Relaxed structures from a DFT study of the reaction Si-C + HF → Si-F + H-C of one molecule with one Si-C bond in amorphous SiOCN with 11% H (modelled as Si40O40N18C10H14)

They can include metastable forms, forms that only their symmetry keeps from distorting, and reference structures, such as a clean host or a free molecule. Many lattices were held, and may come from another functional. Learned potentials proposed many of the starting structures, and made any amorphous part.

A cell of the film after the reaction (10 C, 1 F, 15 H, 18 N, 40 O and 40 Si atoms), relaxed in r2SCAN+rVV10:
124
Lattice="11.2097 -0.1051 0.1623 -0.1026 11.5566 -0.0833 0.1609 -0.0828 11.475" pbc="T T T"
H 2.611 2.748 0.221
Si 4.486 4.417 0.248
Si 5.21 7.104 0.235
O 0.004 1.371 0.372
O 10.392 9.016 0.446
Si 3.502 9.299 0.5
Si 0.613 9.872 0.456
Si 4.617 0.423 0.622
Si 8.319 7.213 0.642
N 1.897 8.751 0.613
C 6.762 6.211 0.789
Si 7.988 0.243 0.881
H 0.109 3.887 1.179
O 4.536 8.234 1.174
O 8.77 1.651 1.281
O 3.863 10.679 1.284
H 1.717 8.115 1.391
O 4.832 1.663 1.629
Si 10.351 1.732 1.81
N 4.974 4.301 1.913
O 0.531 10.461 1.998
O 8.992 7.189 2.085
N 11.142 3.22 2.172
O 7.783 10.964 2.209
Si 6.237 5.387 2.335
H 2.389 2.184 2.761
Si 4.712 2.82 2.773
N 7.707 4.662 2.882
Si 8.831 5.972 3.135
N 10.484 0.767 3.216
O 10.267 5.33 3.359
C 3.087 2.49 3.549
O 5.819 6.493 3.485
Si 10.889 10.737 3.487
Si 11.22 4.054 3.649
O 6.876 8.952 3.588
Si 7.906 10.208 3.632
H 0.689 7.889 3.839
O 5.949 2.823 3.856
N 9.551 9.663 3.882
O 8.419 2.103 3.983
Si 7.456 3.401 4.038
H 2.68 3.336 4.093
H 3.18 1.652 4.249
O 1.185 5.025 4.226
Si 6.687 7.551 4.387
Si 9.87 1.637 4.535
C 8.419 6.916 4.6
O 0.582 10.953 4.733
O 10.769 2.964 4.765
C 0.25 7.764 4.838
Si 9.672 8.27 4.952
O 7.44 11.07 4.961
Si 0.521 6.013 5.401
N 7.833 4.095 5.543
H 0.797 8.456 5.493
Si 8.636 5.602 5.811
O 5.874 7.831 5.756
N 9.82 0.636 5.913
F 3.309 3.939 5.998
Si 0.108 -0.001 6.238
N 10.27 5.297 6.227
Si 8.224 0.226 6.35
O 9.169 8.714 6.449
O 3.76 6.426 6.452
O 7.412 1.608 6.684
O 1.459 5.744 6.708
O 0.879 1.241 6.921
Si 7.73 3.184 6.988
Si 2.933 5.134 6.968
Si 4.91 7.428 6.978
O 7.887 6.206 7.078
O 0.057 10.41 7.314
O 8.282 10.85 7.587
Si 10.467 4.506 7.73
H 1.743 7.852 7.698
O 4.401 8.776 7.691
H 3.639 -0.055 7.752
N 9.146 3.429 7.95
O 0.525 3.64 7.854
N 6.52 3.954 7.947
Si 8.689 9.283 7.878
O 5.546 6.479 8.104
Si 6.89 5.617 8.181
Si 0.597 2.087 8.291
O 3.11 4.476 8.447
N 3.091 11.009 8.434
O 7.264 8.76 8.505
C 1.78 8.413 8.638
Si 0.372 9.6 8.746
Si 3.36 9.365 8.79
O 10.59 5.686 8.868
O 4.646 2.347 9.059
N 2.016 1.882 9.202
C 9.893 8.691 9.204
Si 6.108 2.991 9.3
Si 3.204 3.11 9.383
N 10.4 1.573 9.475
O 7.445 2.004 9.454
Si 8.986 2.639 9.498
H 1.662 7.685 9.453
C 7.804 6.205 9.609
Si 9.6 6.728 9.598
Si 2.503 0.325 9.815
Si 7.121 7.889 9.859
C 0.838 10.825 10.224
O 5.6 7.795 10.312
O 3.806 9.479 10.369
H 6.642 0.308 10.456
Si 10.754 0.397 10.723
N 6.018 3.977 10.686
N 8.822 3.787 10.804
Si 7.459 4.915 10.912
Si 9.395 9.405 10.86
O 3.588 0.679 11.004
H 9.689 4.265 11.052
N 9.21 11.09 11.093
C 3.103 3.559 11.171
O 9.76 6.498 11.235
H 2.351 4.349 11.297
N 7.984 8.539 11.265
H 6.42 10.411 11.309
C 6.494 -0.045 11.481
O 4.244 5.902 11.479

A cell of the film with the gas or its products, at a minimum along the reaction's path (10 C, 1 F, 15 H, 18 N, 40 O and 40 Si atoms), relaxed in r2SCAN+rVV10:
124
Lattice="11.2097 -0.1051 0.1623 -0.1026 11.5566 -0.0833 0.1609 -0.0828 11.475" pbc="T T T"
H 6.238 1.853 0.196
Si 4.422 4.385 0.167
Si 5.122 7.096 0.201
C 6.142 0.771 0.385
O 11.195 1.229 0.537
O 10.242 9.116 0.483
Si 3.418 9.299 0.492
Si 0.514 9.882 0.472
Si 8.203 7.265 0.626
N 1.802 8.761 0.637
C 6.677 6.212 0.76
Si 7.911 0.383 0.98
Si 4.336 0.602 0.968
H 0.315 3.781 1.077
O 4.457 8.225 1.144
O 8.795 1.735 1.342
O 3.817 10.649 1.329
H 1.64 8.175 1.458
Si 10.384 1.744 1.815
N 0.029 3.313 1.935
N 4.854 4.282 1.91
O 0.488 10.468 2.022
O 8.838 7.257 2.087
O 4.068 1.72 2.184
O 7.776 10.984 2.225
Si 6.147 5.394 2.308
N 7.625 4.69 2.866
Si 4.493 3.053 3.106
Si 8.749 6.006 3.106
N 10.479 0.795 3.231
O 10.176 5.327 3.211
Si 11.175 4.104 3.515
O 5.79 6.514 3.469
Si 10.864 10.762 3.514
O 6.867 8.954 3.597
Si 7.89 10.212 3.643
O 5.936 2.847 3.868
H 0.767 8 3.935
N 9.538 9.677 3.913
O 8.379 2.12 3.964
Si 7.436 3.433 4.029
O 1.144 5.11 4.006
Si 6.668 7.552 4.393
Si 9.838 1.69 4.516
H 2.347 3.049 4.484
C 8.42 6.918 4.613
O 10.729 3.041 4.667
C 3.387 3.323 4.709
O 0.549 10.992 4.766
C 0.272 7.77 4.89
O 7.402 11.091 4.949
Si 9.67 8.276 4.974
H 3.762 2.449 5.275
Si 0.6 5.974 5.327
N 7.882 4.108 5.533
H 0.755 8.431 5.627
Si 8.696 5.607 5.816
O 5.854 7.842 5.76
N 9.771 0.697 5.899
O 4.113 5.975 6.028
Si 3.201 4.623 6.169
N 10.359 5.305 6.233
Si 8.181 0.257 6.328
Si 11.266 -0.018 6.404
O 1.753 5.465 6.387
O 9.154 8.719 6.472
O 7.381 1.64 6.67
O 0.802 1.391 6.847
Si 4.823 7.208 6.838
Si 7.76 3.198 6.978
O 7.939 6.175 7.099
O 11.211 10.444 7.524
O 3.344 3.779 7.59
O 4.076 8.454 7.565
O 8.221 10.873 7.557
H 3.216 11.382 7.608
H 1.506 7.822 7.74
Si 10.479 4.537 7.768
N 9.184 3.431 7.935
Si 8.597 9.309 7.87
O 0.549 3.727 8.031
N 6.56 3.933 7.963
O 5.5 6.405 8.047
Si 6.88 5.611 8.167
H 1.999 5.702 8.207
Si 0.609 2.119 8.309
O 7.159 8.783 8.47
N 3.157 10.922 8.508
C 1.579 8.432 8.645
O 10.543 5.785 8.844
Si 3.242 9.231 8.756
Si 0.25 9.668 8.767
O 4.784 2.142 9.03
Si 3.328 2.936 9.025
F 2.465 5.855 9.017
N 2.065 1.756 9.094
C 9.772 8.775 9.228
Si 6.165 2.928 9.296
N 10.418 1.599 9.49
O 7.514 1.977 9.464
Si 9.016 2.667 9.501
H 1.437 7.757 9.498
C 7.747 6.246 9.603
Si 9.531 6.8 9.601
Si 7.018 7.918 9.831
Si 2.487 0.255 9.865
C 0.753 10.822 10.247
O 5.494 7.755 10.257
O 3.684 9.403 10.349
Si 10.677 0.406 10.734
N 6.011 3.949 10.668
H 6.279 0.254 10.845
C 3.118 3.601 10.789
N 8.815 3.838 10.784
H 2.398 4.426 10.805
Si 7.42 4.936 10.893
Si 9.242 9.492 10.884
H 9.669 4.317 11.071
N 9.051 11.189 11.103
O 3.445 0.691 11.156
O 9.677 6.582 11.24
H 2.659 2.742 11.276
N 7.84 8.592 11.257
O 4.175 5.875 11.488

A cell of the film with the gas or its products, at a minimum along the reaction's path (10 C, 1 F, 15 H, 18 N, 40 O and 40 Si atoms), relaxed in r2SCAN+rVV10:
124
Lattice="11.2097 -0.1051 0.1623 -0.1026 11.5566 -0.0833 0.1609 -0.0828 11.475" pbc="T T T"
O 4.01 5.957 0.074
Si 4.408 4.374 0.207
H 6.27 1.88 0.274
Si 5.144 7.072 0.261
C 6.136 0.8 0.437
O 0.021 1.187 0.388
O 10.323 9.024 0.482
Si 0.581 9.834 0.489
Si 8.219 7.202 0.663
N 1.995 8.873 0.658
Si 3.624 9.405 0.683
C 6.685 6.165 0.797
Si 7.909 0.332 0.987
H 0.354 3.678 1.046
Si 4.339 0.64 1.075
O 8.826 1.67 1.322
H 1.849 8.107 1.318
O 4.575 8.212 1.257
O 3.927 10.716 1.599
Si 10.409 1.651 1.804
N 0.054 3.22 1.903
N 4.827 4.28 1.953
O 8.845 7.214 2.125
O 0.48 10.393 2.053
O 7.754 10.932 2.231
O 4.022 1.769 2.254
Si 6.136 5.365 2.35
N 7.606 4.647 2.897
Si 8.746 5.946 3.126
N 10.459 0.729 3.236
Si 4.46 3.084 3.184
O 10.159 5.236 3.158
Si 11.167 4.024 3.473
O 5.773 6.469 3.523
Si 10.847 10.7 3.536
H 0.379 7.592 3.554
O 6.858 8.898 3.618
Si 7.865 10.168 3.653
O 8.331 2.064 3.943
O 5.908 2.838 3.917
N 9.507 9.635 3.931
O 1.135 5.013 3.966
Si 7.417 3.393 4.058
Si 6.674 7.503 4.427
Si 9.791 1.643 4.495
O 10.686 2.987 4.632
H 2.371 3.071 4.642
C 8.417 6.854 4.636
C 0.221 7.645 4.643
C 3.413 3.372 4.82
O 0.505 10.944 4.81
O 7.368 11.055 4.95
Si 9.661 8.22 4.966
H 0.937 8.391 5.005
Si 0.589 5.906 5.275
H 3.836 2.52 5.384
N 7.891 4.045 5.563
Si 8.702 5.548 5.844
O 5.91 7.814 5.819
N 9.723 0.686 5.897
O 4.046 6.083 6.142
N 10.365 5.254 6.242
Si 8.147 0.207 6.336
Si 3.181 4.691 6.266
O 1.712 5.432 6.347
Si 11.211 -0.005 6.417
O 9.202 8.648 6.494
O 7.353 1.586 6.708
O 0.791 1.392 6.836
Si 4.889 7.231 6.932
Si 7.774 3.137 7.011
H 0.27 8.056 7.021
O 7.951 6.119 7.132
H 1.949 8.597 7.128
O 8.185 10.792 7.541
O 11.046 10.566 7.614
O 3.336 3.872 7.712
C 1.085 8.282 7.714
O 4.311 8.538 7.727
H 3.134 11.021 7.716
Si 10.514 4.486 7.782
Si 8.608 9.244 7.883
N 9.205 3.377 7.96
N 6.577 3.877 8
O 0.571 3.672 8.08
O 5.52 6.334 8.1
Si 6.904 5.548 8.206
Si 0.621 2.063 8.331
H 1.313 7.369 8.252
O 7.173 8.715 8.504
Si 0.228 9.601 8.68
N 3.16 10.721 8.685
O 10.544 5.713 8.879
N 2.098 1.67 9.096
O 4.778 2.108 9.069
Si 3.323 2.905 9.058
Si 3.746 9.188 9.133
Si 6.168 2.884 9.336
C 9.775 8.703 9.259
N 10.432 1.546 9.527
O 7.52 1.933 9.503
Si 9.029 2.619 9.531
C 7.762 6.184 9.644
Si 9.545 6.731 9.636
F 2.807 7.982 9.613
Si 2.488 0.192 9.942
Si 7.051 7.854 9.872
C 0.772 10.714 10.225
O 5.509 7.687 10.281
O 4.227 9.714 10.631
Si 10.68 0.31 10.731
N 5.995 3.916 10.704
C 3.094 3.611 10.799
N 8.813 3.783 10.82
H 2.401 4.464 10.785
H 6.226 0.303 10.893
Si 7.421 4.882 10.933
Si 9.284 9.41 10.918
H 9.663 4.264 11.116
N 9.058 11.104 11.125
O 3.392 0.648 11.279
H 2.591 2.785 11.306
O 9.69 6.513 11.279
N 7.865 8.53 11.298

A cell of the film after the reaction (10 C, 1 F, 15 H, 18 N, 40 O and 40 Si atoms), relaxed in r2SCAN+rVV10:
124
Lattice="11.2097 -0.1051 0.1623 -0.1026 11.5566 -0.0833 0.1609 -0.0828 11.475" pbc="T T T"
O 4.013 5.97 0.077
H 1.94 7.996 0.113
Si 4.406 4.384 0.214
H 6.228 1.857 0.286
Si 5.156 7.08 0.272
O -0.004 1.207 0.379
C 6.105 0.775 0.455
O 10.317 9.03 0.494
Si 0.576 9.834 0.504
Si 8.226 7.201 0.667
N 1.971 8.85 0.672
Si 3.604 9.397 0.728
C 6.69 6.166 0.804
Si 7.892 0.328 0.992
H 0.32 3.692 1.048
Si 4.303 0.63 1.099
O 8.8 1.671 1.326
O 4.591 8.219 1.269
O 3.838 10.718 1.639
Si 10.386 1.659 1.801
N 0.031 3.228 1.905
N 4.826 4.286 1.959
O 0.525 10.446 2.038
O 8.853 7.212 2.128
O 7.752 10.927 2.234
O 4.008 1.775 2.268
Si 6.138 5.369 2.358
N 7.608 4.65 2.902
Si 8.748 5.95 3.134
N 10.448 0.73 3.23
Si 4.457 3.091 3.192
O 10.159 5.24 3.186
Si 11.166 4.023 3.483
O 5.778 6.472 3.533
Si 10.868 10.711 3.524
H 0.432 7.622 3.573
O 6.868 8.9 3.627
Si 7.881 10.167 3.656
O 5.908 2.84 3.918
N 9.53 9.636 3.92
O 8.331 2.067 3.951
O 1.139 5.005 3.975
Si 7.417 3.396 4.062
Si 6.677 7.507 4.439
Si 9.792 1.641 4.497
O 10.691 2.981 4.639
C 8.42 6.86 4.643
H 2.377 3.07 4.661
C 0.235 7.65 4.658
C 3.418 3.378 4.834
O 0.521 10.963 4.798
Si 9.675 8.222 4.965
O 7.384 11.051 4.955
H 0.939 8.39 5.055
Si 0.592 5.907 5.278
H 3.851 2.53 5.397
N 7.887 4.05 5.568
Si 8.704 5.552 5.849
O 5.906 7.821 5.829
N 9.732 0.686 5.9
N 10.366 5.255 6.246
O 4.04 6.092 6.159
Si 8.156 0.208 6.341
Si 3.179 4.697 6.278
Si 11.223 -0.003 6.411
O 1.709 5.432 6.357
O 9.205 8.656 6.49
O 7.359 1.586 6.711
O 0.8 1.39 6.842
Si 4.891 7.236 6.946
Si 7.772 3.139 7.014
O 7.952 6.121 7.138
H 0.292 8.03 7.056
H 1.972 8.569 7.176
O 8.191 10.796 7.549
O 11.059 10.554 7.597
O 3.333 3.875 7.724
H 3.117 10.989 7.749
Si 10.514 4.488 7.784
C 1.097 8.273 7.756
O 4.315 8.537 7.76
Si 8.61 9.245 7.883
N 9.199 3.385 7.965
N 6.574 3.876 8.005
O 0.568 3.671 8.084
O 5.524 6.333 8.108
Si 6.907 5.546 8.212
Si 0.617 2.061 8.334
H 1.313 7.368 8.314
O 7.175 8.714 8.505
Si 0.223 9.609 8.684
N 3.166 10.712 8.724
O 10.549 5.715 8.884
N 2.092 1.67 9.106
O 4.773 2.108 9.082
Si 3.319 2.905 9.068
Si 3.774 9.19 9.174
Si 6.164 2.886 9.344
C 9.773 8.706 9.261
N 10.421 1.545 9.519
O 7.515 1.935 9.515
Si 9.024 2.623 9.533
C 7.765 6.181 9.649
Si 9.546 6.732 9.637
F 2.833 7.967 9.656
Si 7.056 7.852 9.873
Si 2.467 0.191 9.959
C 0.746 10.724 10.224
O 5.515 7.683 10.284
Si 10.661 0.314 10.728
N 5.993 3.92 10.711
O 4.251 9.702 10.674
C 3.093 3.615 10.809
N 8.813 3.784 10.825
H 2.392 4.46 10.796
H 6.19 0.276 10.912
Si 7.421 4.882 10.94
Si 9.281 9.415 10.921
H 9.664 4.269 11.114
N 9.041 11.106 11.127
O 3.367 0.644 11.298
H 2.597 2.787 11.32
O 9.698 6.516 11.279
N 7.867 8.526 11.301

A cell of the film with the gas or its products, at a minimum along the reaction's path (10 C, 1 F, 15 H, 18 N, 40 O and 40 Si atoms), relaxed in r2SCAN+rVV10:
124
Lattice="11.2097 -0.1051 0.1623 -0.1026 11.5566 -0.0833 0.1609 -0.0828 11.475" pbc="T T T"
O 4.034 5.994 0.024
H 6.256 1.859 0.174
Si 4.404 4.406 0.163
Si 5.171 7.11 0.208
C 6.126 0.781 0.358
O 10.32 9.044 0.424
Si 0.569 9.865 0.442
O 11.177 1.177 0.5
Si 3.522 9.356 0.541
Si 8.263 7.195 0.607
N 1.908 8.796 0.638
C 6.705 6.186 0.753
Si 7.889 0.337 0.936
Si 4.329 0.64 0.985
H 0.293 3.715 1.049
O 4.558 8.26 1.162
O 8.774 1.684 1.301
O 3.861 10.695 1.407
H 1.75 8.229 1.474
Si 10.359 1.677 1.781
N 0.001 3.239 1.899
N 4.825 4.282 1.9
O 8.947 7.144 2.045
O 0.495 10.423 1.993
O 4.03 1.748 2.192
O 7.721 10.957 2.19
Si 6.13 5.372 2.294
N 7.588 4.637 2.835
Si 4.477 3.063 3.119
Si 8.731 5.926 3.087
N 10.451 0.722 3.19
O 10.093 5.153 3.293
H 0.32 7.599 3.387
Si 11.18 3.989 3.5
O 5.753 6.488 3.452
O 6.843 8.922 3.549
Si 10.846 10.697 3.473
Si 7.859 10.186 3.605
O 5.937 2.78 3.824
N 9.5 9.639 3.839
O 1.155 5.024 3.899
O 8.412 2.096 3.956
Si 7.427 3.38 4
Si 6.641 7.53 4.362
Si 9.858 1.609 4.503
C 0.186 7.646 4.478
H 2.399 3.026 4.585
C 8.372 6.875 4.565
O 10.809 2.912 4.667
O 0.537 10.909 4.724
C 3.431 3.361 4.765
Si 9.641 8.227 4.879
H 0.9 8.389 4.856
O 7.394 11.051 4.93
Si 0.569 5.949 5.184
H 3.874 2.53 5.346
N 7.83 4.07 5.506
O 5.856 7.858 5.74
Si 8.672 5.56 5.761
N 9.789 0.609 5.884
N 10.337 5.223 6.124
O 4.048 6.071 6.06
Si 3.155 4.704 6.188
Si 8.192 0.199 6.313
O 1.692 5.463 6.265
Si 11.288 -0.131 6.389
O 9.149 8.708 6.381
O 7.391 1.587 6.651
O 0.814 1.281 6.848
Si 4.837 7.26 6.846
Si 7.732 3.156 6.948
F 0.206 7.596 6.969
O 7.968 6.136 7.076
O 0.105 10.418 7.333
O 8.252 10.822 7.547
O 4.158 8.522 7.617
H 3.253 11.382 7.628
O 3.293 3.926 7.659
Si 10.475 4.462 7.652
H 11.182 6.828 7.805
Si 8.652 9.252 7.821
N 9.161 3.4 7.9
O 0.529 3.661 7.948
N 6.54 3.911 7.933
O 5.522 6.407 8.022
Si 6.887 5.584 8.13
Si 0.594 2.063 8.273
H 1.821 7.524 8.255
O 7.219 8.73 8.449
N 3.189 10.948 8.541
O 10.56 5.78 8.717
Si 0.357 9.552 8.755
C 1.776 8.363 8.943
Si 3.372 9.281 8.856
O 4.733 2.173 9.013
Si 3.285 2.982 9.019
N 2.05 1.774 9.092
C 9.833 8.701 9.188
Si 6.134 2.924 9.276
O 7.481 1.963 9.431
N 10.396 1.552 9.453
Si 8.998 2.627 9.466
C 7.757 6.191 9.577
Si 9.531 6.742 9.57
Si 7.058 7.874 9.811
Si 2.487 0.281 9.874
H 1.653 7.963 9.96
O 5.532 7.733 10.243
C 0.774 10.796 10.215
O 3.883 9.535 10.421
Si 10.67 0.354 10.693
N 5.985 3.944 10.653
H 6.22 0.269 10.818
C 3.076 3.679 10.765
N 8.8 3.787 10.758
H 2.389 4.536 10.775
Si 9.3 9.429 10.848
Si 7.415 4.899 10.877
H 9.655 4.232 11.093
N 9.056 11.12 11.077
O 3.414 0.722 11.19
O 9.719 6.491 11.193
N 7.906 8.521 11.235
H 2.571 2.848 11.262

A cell of the film after the reaction (10 C, 1 F, 15 H, 18 N, 40 O and 40 Si atoms), relaxed in r2SCAN+rVV10:
124
Lattice="11.2097 -0.1051 0.1623 -0.1026 11.5566 -0.0833 0.1609 -0.0828 11.475" pbc="T T T"
H 6.225 1.863 0.149
Si 4.388 4.362 0.108
Si 5.109 7.08 0.177
C 6.113 0.782 0.327
O 0.004 1.195 0.316
O 10.24 9.06 0.408
Si 0.503 9.844 0.425
Si 8.169 7.238 0.56
Si 3.49 9.347 0.561
C 6.651 6.179 0.698
N 1.863 8.817 0.655
Si 7.886 0.357 0.9
Si 4.308 0.612 0.933
H 0.357 3.693 0.943
O 8.807 1.696 1.226
O 4.495 8.207 1.158
O 3.858 10.684 1.42
H 1.698 8.231 1.476
Si 10.39 1.686 1.719
N 0.045 3.254 1.806
N 4.807 4.272 1.85
O 8.767 7.27 2.032
O 0.423 10.436 1.977
O 4.01 1.747 2.121
O 7.744 10.95 2.14
Si 6.108 5.373 2.251
N 7.582 4.673 2.809
O 10.147 5.31 2.97
Si 8.718 5.987 3.019
Si 4.422 3.067 3.067
N 10.426 0.775 3.159
Si 11.126 4.094 3.355
O 5.751 6.491 3.412
O 6.831 8.92 3.535
Si 10.803 10.745 3.468
Si 7.84 10.187 3.566
O 8.266 2.083 3.833
O 5.858 2.873 3.839
H 0.669 7.918 3.769
O 1.076 5.086 3.881
N 9.483 9.659 3.859
Si 7.372 3.422 3.968
Si 6.647 7.516 4.33
Si 9.732 1.702 4.393
H 2.282 3.072 4.459
O 10.602 3.066 4.503
C 8.405 6.875 4.543
C 3.327 3.33 4.674
O 0.454 11.002 4.746
C 0.231 7.73 4.761
O 7.331 11.087 4.849
Si 9.642 8.245 4.903
H 3.702 2.446 5.225
Si 0.564 5.941 5.224
N 7.866 4.065 5.47
H 0.77 8.389 5.456
O 5.86 7.802 5.711
N 9.662 0.759 5.803
Si 8.676 5.569 5.754
O 4.069 5.983 5.987
Si 3.146 4.638 6.138
Si 8.091 0.249 6.237
N 10.335 5.27 6.163
Si 11.148 0.086 6.326
O 1.7 5.428 6.266
O 9.138 8.682 6.409
O 7.294 1.622 6.616
O 0.737 1.478 6.733
Si 4.813 7.196 6.79
Si 7.743 3.165 6.921
O 7.905 6.143 7.029
O 8.12 10.831 7.441
O 4.127 8.465 7.535
O 3.308 3.823 7.585
O 10.915 10.704 7.558
H 3.075 10.965 7.553
Si 10.486 4.516 7.707
F 1.005 8.768 7.662
Si 8.537 9.283 7.783
N 9.178 3.401 7.872
N 6.547 3.903 7.91
O 0.543 3.717 8.04
O 5.467 6.36 7.998
Si 6.856 5.579 8.104
Si 0.596 2.101 8.253
H 2.133 6.929 8.444
O 7.113 8.75 8.408
N 2.992 10.638 8.51
Si 0.106 9.735 8.578
O 10.513 5.766 8.779
Si 3.307 2.88 8.948
Si 3.392 9.005 8.934
N 2.074 1.655 8.985
O 4.769 2.099 8.965
C 9.735 8.74 9.149
Si 6.147 2.896 9.236
C 2.379 7.488 9.348
O 7.503 1.954 9.409
Si 9.005 2.649 9.445
N 10.414 1.585 9.457
C 7.718 6.218 9.54
Si 9.502 6.766 9.535
Si 2.461 0.151 9.8
Si 6.986 7.882 9.769
H 1.458 7.657 9.91
H 2.993 6.852 9.989
C 0.721 10.721 10.14
O 5.46 7.707 10.206
O 3.886 9.546 10.456
N 5.974 3.924 10.605
Si 10.648 0.345 10.655
C 3.078 3.598 10.689
N 8.785 3.819 10.726
H 2.377 4.443 10.673
H 6.233 0.273 10.785
Si 7.387 4.909 10.83
Si 9.227 9.447 10.821
H 9.634 4.296 11.033
N 9.021 11.14 11.026
O 3.396 0.63 11.113
H 2.579 2.767 11.192
O 9.646 6.558 11.179
N 7.812 8.562 11.184
O 4.152 5.862 11.464

A cell of the film after the gas was taken out (10 C, 14 H, 18 N, 40 O and 40 Si atoms), relaxed in r2SCAN+rVV10:
122
Lattice="11.2097 -0.1051 0.1623 -0.1026 11.5566 -0.0833 0.1609 -0.0828 11.475" pbc="T T T"
H 6.25 1.826 0.174
Si 4.419 4.372 0.151
Si 5.137 7.08 0.18
O -0.007 1.277 0.345
C 6.144 0.745 0.364
Si 0.531 9.849 0.443
O 10.262 9.075 0.451
Si 3.438 9.285 0.486
Si 8.211 7.229 0.6
N 1.824 8.731 0.616
C 6.68 6.182 0.737
Si 7.916 0.344 0.948
Si 4.337 0.591 0.955
H 0.309 3.739 1.034
O 4.481 8.21 1.128
O 8.804 1.694 1.307
O 3.819 10.638 1.322
H 1.66 8.151 1.441
Si 10.392 1.698 1.782
N 0.036 3.266 1.893
N 4.841 4.269 1.894
O 0.499 10.435 1.992
O 8.839 7.227 2.063
O 4.065 1.709 2.169
O 7.782 10.951 2.197
Si 6.145 5.37 2.289
N 7.619 4.658 2.843
Si 4.488 3.039 3.102
Si 8.748 5.97 3.076
N 10.485 0.757 3.202
O 10.165 5.274 3.153
O 5.794 6.493 3.449
Si 11.177 4.065 3.468
Si 10.874 10.724 3.484
O 6.877 8.926 3.57
Si 7.9 10.182 3.616
O 5.94 2.814 3.84
O 8.389 2.087 3.941
O 1.139 5.085 3.938
H 0.787 7.998 3.916
N 9.546 9.643 3.88
Si 7.441 3.398 4.005
Si 6.681 7.526 4.368
Si 9.851 1.653 4.49
H 2.364 3.03 4.521
O 10.741 3.006 4.63
C 8.428 6.883 4.583
C 3.403 3.321 4.73
O 0.563 10.948 4.732
C 0.275 7.739 4.854
Si 9.679 8.241 4.939
O 7.418 11.059 4.927
H 3.8 2.456 5.296
Si 0.601 5.942 5.271
N 7.886 4.074 5.508
H 0.746 8.373 5.621
O 5.881 7.827 5.742
Si 8.701 5.574 5.789
N 9.792 0.656 5.874
O 4.105 5.994 6.011
Si 3.184 4.65 6.181
N 10.363 5.274 6.196
Si 8.201 0.222 6.306
O 1.74 5.448 6.318
Si 11.286 -0.078 6.379
O 9.164 8.684 6.438
O 7.397 1.603 6.652
O 0.819 1.325 6.835
Si 4.844 7.204 6.817
Si 7.771 3.165 6.956
O 7.941 6.146 7.07
O 0.045 10.466 7.323
O 8.249 10.837 7.535
O 3.337 3.866 7.642
O 4.116 8.456 7.556
H 3.293 11.358 7.601
Si 10.504 4.509 7.731
H 1.577 7.667 7.813
Si 8.62 9.27 7.841
N 9.194 3.409 7.911
N 6.565 3.903 7.936
O 0.561 3.68 7.985
O 5.504 6.379 8.025
Si 6.885 5.58 8.139
Si 0.613 2.08 8.28
O 7.18 8.75 8.444
N 3.154 10.891 8.489
C 1.635 8.338 8.676
Si 0.289 9.594 8.739
O 10.554 5.741 8.825
Si 3.273 9.207 8.754
O 4.772 2.133 9.005
Si 3.319 2.934 9.011
N 2.073 1.738 9.073
C 9.796 8.725 9.198
Si 6.163 2.904 9.271
O 7.513 1.953 9.438
N 10.421 1.563 9.463
Si 9.021 2.638 9.474
C 7.752 6.209 9.577
Si 9.54 6.754 9.574
H 1.49 7.718 9.573
Si 2.495 0.236 9.844
Si 7.033 7.884 9.803
O 5.508 7.733 10.232
C 0.769 10.779 10.21
O 3.716 9.399 10.345
N 6.003 3.923 10.646
Si 10.682 0.362 10.698
H 6.27 0.229 10.824
C 3.1 3.62 10.761
N 8.813 3.803 10.763
H 2.4 4.466 10.768
Si 7.42 4.904 10.869
Si 9.261 9.449 10.852
O 3.448 0.682 11.139
H 9.665 4.285 11.051
N 9.057 11.145 11.07
O 9.683 6.539 11.217
N 7.856 8.555 11.227
H 2.605 2.781 11.25
O 4.181 5.867 11.455
